Relaxed structures: Fd-3m Ge(110) on R-3m LiRhO2(10-14)

3 cells of Ge(110) on 4 of LiRhO2(10-14), with [001] along [20-2-1]; the film is strained by +3.0% and +1.1% in the plane and −1.1% along its normal. The learned potential PET-MAD placed the film on the substrate, for up to three pairs of terminations. DFT then relaxed up to 6 Å on each side of the interface, with the rest of the substrate held and the rest of the film rigid, and the same atoms of each slab alone.

The interface (Ge66H6Li36O72Rh36), relaxed in r2SCAN+rVV10:
216
Lattice="0 5.8283 0 -12.1373 0 0 0 0 53.76" pbc="T T F"
O -10.624 0.586 6.903
O -7.59 0.586 6.903
O -4.555 0.586 6.903
O -1.521 0.586 6.903
Rh -9.107 1.934 6.857
Rh -6.073 1.934 6.857
Rh -3.039 1.934 6.857
Rh -0.005 1.934 6.857
O -10.624 3.357 6.918
O -7.59 3.357 6.918
O -4.556 3.357 6.918
O -1.521 3.357 6.918
Li -9.107 4.983 6.902
Li -6.072 4.983 6.902
Li -3.038 4.983 6.902
Li -0.004 4.983 6.902
O -9.103 2.118 8.835
O -6.069 2.118 8.835
O -3.035 2.118 8.835
O 0 2.118 8.835
Li -10.632 0.556 8.9
Li -7.598 0.556 8.9
Li -4.563 0.556 8.9
Li -1.529 0.556 8.9
Rh -10.621 3.495 8.959
Rh -7.587 3.495 8.959
Rh -4.552 3.495 8.959
Rh -1.518 3.495 8.959
O -9.103 4.878 9.021
O -6.069 4.878 9.021
O -3.034 4.878 9.021
O 0 4.878 9.021
O -10.619 3.695 11.045
O -7.584 3.695 11.045
O -4.55 3.695 11.045
O -1.516 3.695 11.045
O -10.619 0.66 11.093
O -7.584 0.66 11.093
O -4.55 0.66 11.093
O -1.516 0.66 11.093
Li -9.116 2.197 11.125
Li -6.082 2.197 11.125
Li -3.048 2.197 11.125
Li -0.013 2.197 11.125
Rh -9.103 5.09 11.059
Rh -6.068 5.09 11.059
Rh -3.034 5.09 11.059
Rh 0 5.09 11.059
Rh -10.62 0.844 13.15
Rh -7.586 0.844 13.15
Rh -4.551 0.844 13.15
Rh -1.517 0.844 13.15
Li -10.62 3.758 13.15
Li -7.586 3.758 13.15
Li -4.551 3.758 13.15
Li -1.517 3.758 13.15
O -9.103 5.278 13.102
O -6.069 5.278 13.102
O -3.034 5.278 13.102
O 0 5.278 13.102
O -9.103 2.237 13.197
O -6.069 2.237 13.197
O -3.034 2.237 13.197
O 0 2.237 13.197
O -10.62 1.03 15.202
O -7.586 1.03 15.202
O -4.551 1.03 15.202
O -1.517 1.03 15.202
Rh -9.103 2.424 15.25
Rh -6.069 2.424 15.25
Rh -3.034 2.424 15.25
Rh 0 2.424 15.25
Li -9.103 5.338 15.25
Li -6.069 5.338 15.25
Li -3.034 5.338 15.25
Li 0 5.338 15.25
O -10.62 3.817 15.297
O -7.586 3.817 15.297
O -4.551 3.817 15.297
O -1.517 3.817 15.297
Li -10.62 1.089 17.35
Li -7.586 1.089 17.35
Li -4.551 1.089 17.35
Li -1.517 1.089 17.35
O -9.103 2.61 17.302
O -6.069 2.61 17.302
O -3.034 2.61 17.302
O 0 2.61 17.302
Rh -10.62 4.003 17.35
Rh -7.586 4.003 17.35
Rh -4.551 4.003 17.35
Rh -1.517 4.003 17.35
O -9.103 5.397 17.397
O -6.069 5.397 17.397
O -3.034 5.397 17.397
O 0 5.397 17.397
O -4.551 1.139 19.438
Li -6.08 2.638 19.42
Li -3.032 2.638 19.419
O -10.62 4.178 19.39
O -7.584 4.184 19.39
O -4.551 4.191 19.393
O -1.519 4.184 19.39
Rh -6.071 5.58 19.438
Rh -3.031 5.58 19.438
O -10.62 1.122 19.524
O -7.596 1.132 19.492
O -1.506 1.132 19.493
Li -12.13 2.623 19.453
Li -9.115 2.623 19.453
Rh -12.134 5.569 19.46
Rh -9.106 5.569 19.46
Li -10.622 4.089 21.392
Li -7.64 4.091 21.381
Li -1.467 4.091 21.38
Rh -4.551 1.341 21.494
Li -4.557 4.157 21.523
O -12.132 5.723 21.538
O -9.107 5.723 21.538
O -6.068 5.772 21.481
O -3.034 5.773 21.481
Rh -10.62 1.327 21.592
Rh -7.6 1.322 21.564
Rh -1.502 1.323 21.564
O -12.121 2.725 21.555
O -9.118 2.725 21.555
O -6.112 2.71 21.577
O -2.99 2.711 21.58
O -4.55 1.395 23.477
Li -5.973 5.643 23.457
Li -3.142 5.64 23.455
O -7.586 1.433 23.583
O -1.514 1.435 23.583
O -10.618 1.499 23.607
O -4.552 4.209 23.553
Li -9.041 5.696 23.606
Li -0.083 5.695 23.605
Rh -5.994 2.783 23.781
Rh -3.107 2.785 23.78
Rh -9.062 2.772 23.895
Rh -0.037 2.773 23.894
O -7.437 4.334 24.149
O -1.663 4.336 24.147
O -10.617 4.312 24.32
Ge -4.553 2.913 25.877
Ge -6.845 4.008 25.916
Ge -2.256 4.006 25.913
Ge -8.773 2.632 26.225
Ge -0.327 2.633 26.224
Ge -10.618 4.14 26.201
Ge -4.551 1.271 27.729
Ge -2.554 5.649 27.77
Ge -6.548 5.651 27.772
Ge -10.619 5.699 28.026
Ge -8.579 1.157 28.068
Ge -0.523 1.156 28.065
Ge -4.55 2.67 29.79
Ge -6.523 4.172 29.79
Ge -2.578 4.172 29.789
Ge -8.554 2.758 29.897
Ge -0.548 2.757 29.896
Ge -10.62 4.105 29.875
Ge -8.596 1.237 31.815
Ge -4.551 1.237 31.815
Ge -0.505 1.237 31.815
Ge -10.62 5.624 31.815
Ge -6.574 5.624 31.815
Ge -2.528 5.624 31.815
Ge -8.597 2.71 33.793
Ge -4.551 2.71 33.793
Ge -0.505 2.71 33.793
Ge -10.619 4.151 33.793
Ge -6.574 4.151 33.793
Ge -2.528 4.151 33.793
Ge -8.596 1.237 35.77
Ge -4.551 1.237 35.77
Ge -0.505 1.237 35.77
Ge -10.62 5.624 35.77
Ge -6.574 5.624 35.77
Ge -2.528 5.624 35.77
Ge -8.597 2.71 37.748
Ge -4.551 2.71 37.748
Ge -0.505 2.71 37.748
Ge -10.619 4.151 37.748
Ge -6.574 4.151 37.748
Ge -2.528 4.151 37.748
Ge -8.596 1.237 39.726
Ge -4.551 1.237 39.726
Ge -0.505 1.237 39.726
Ge -10.62 5.624 39.726
Ge -6.574 5.624 39.726
Ge -2.528 5.624 39.726
Ge -8.594 2.708 41.702
Ge -4.548 2.708 41.702
Ge -0.503 2.708 41.702
Ge -10.616 4.153 41.703
Ge -6.57 4.153 41.703
Ge -2.525 4.153 41.703
Ge -8.592 1.235 43.68
Ge -4.546 1.235 43.68
Ge -0.5 1.235 43.68
Ge -10.615 5.629 43.678
Ge -6.569 5.629 43.678
Ge -2.523 5.629 43.678
Ge -8.593 2.745 45.604
Ge -4.547 2.745 45.604
Ge -0.501 2.745 45.604
Ge -10.615 4.123 45.603
Ge -6.569 4.123 45.603
Ge -2.524 4.123 45.603
H -8.589 1.888 46.885
H -4.543 1.888 46.885
H -0.497 1.888 46.885
H -10.615 4.975 46.887
H -6.569 4.975 46.887
H -2.523 4.975 46.887

The strained slab of Fd-3m Ge(110) alone (Ge66H6), relaxed in r2SCAN+rVV10:
72
Lattice="0 5.8283 0 -12.1373 0 0 0 0 34.56" pbc="T T F"
Ge -8.602 2.52 6.699
Ge -4.556 2.52 6.699
Ge -0.511 2.52 6.699
Ge -10.625 3.717 7.452
Ge -6.579 3.717 7.452
Ge -2.534 3.717 7.452
Ge -8.601 1.243 8.867
Ge -4.555 1.243 8.867
Ge -0.51 1.243 8.867
Ge -10.624 5.654 8.891
Ge -6.578 5.654 8.891
Ge -2.533 5.654 8.891
Ge -8.6 2.67 10.872
Ge -4.554 2.67 10.872
Ge -0.508 2.67 10.872
Ge -10.623 4.112 10.873
Ge -6.577 4.112 10.873
Ge -2.531 4.112 10.873
Ge -8.598 1.208 12.86
Ge -4.553 1.208 12.86
Ge -0.507 1.208 12.86
Ge -10.621 5.595 12.86
Ge -6.576 5.595 12.86
Ge -2.53 5.595 12.86
Ge -8.599 2.68 14.837
Ge -4.553 2.68 14.837
Ge -0.507 2.68 14.837
Ge -10.621 4.122 14.837
Ge -6.576 4.122 14.837
Ge -2.53 4.122 14.837
Ge -8.598 1.208 16.815
Ge -4.553 1.208 16.815
Ge -0.507 1.208 16.815
Ge -10.621 5.595 16.815
Ge -6.576 5.595 16.815
Ge -2.53 5.595 16.815
Ge -8.599 2.68 18.793
Ge -4.553 2.68 18.793
Ge -0.507 2.68 18.793
Ge -10.621 4.122 18.793
Ge -6.576 4.122 18.793
Ge -2.53 4.122 18.793
Ge -8.598 1.208 20.771
Ge -4.553 1.208 20.771
Ge -0.507 1.208 20.771
Ge -10.621 5.595 20.771
Ge -6.576 5.595 20.771
Ge -2.53 5.595 20.771
Ge -8.596 2.679 22.747
Ge -4.551 2.679 22.747
Ge -0.505 2.679 22.747
Ge -10.618 4.124 22.748
Ge -6.572 4.124 22.748
Ge -2.526 4.124 22.748
Ge -8.594 1.205 24.725
Ge -4.548 1.205 24.725
Ge -0.502 1.205 24.725
Ge -10.617 5.6 24.723
Ge -6.571 5.6 24.723
Ge -2.525 5.6 24.723
Ge -8.595 2.715 26.649
Ge -4.549 2.715 26.649
Ge -0.503 2.715 26.649
Ge -10.617 4.093 26.648
Ge -6.571 4.093 26.648
Ge -2.526 4.093 26.648
H -8.591 1.859 27.93
H -4.545 1.859 27.93
H -0.499 1.859 27.93
H -10.617 4.946 27.932
H -6.571 4.946 27.932
H -2.525 4.946 27.932
